Relaxed crystal structures

InSnSe (R-3m), relaxed in r2SCAN+rVV10:
{"group": "R-3m", "cell": {"a": 4.293, "c": 35.629}, "sites": [["In", "6c", 0, 0, 0.2611], ["Sn", "6c", 0, 0, 0.1827], ["Se", "6c", 0, 0, 0.3751]]}

InSbSe (C2/m), relaxed in r2SCAN+rVV10:
{"group": "C2/m", "cell": {"a": 7.067, "b": 4.136, "c": 11.774, "beta": 82.24}, "sites": [["Sb", "4i", 0.1612, 0, 0.0722], ["In", "4i", 0.3939, 0, 0.2654], ["Se", "4i", 0.7022, 0, 0.3726]]}
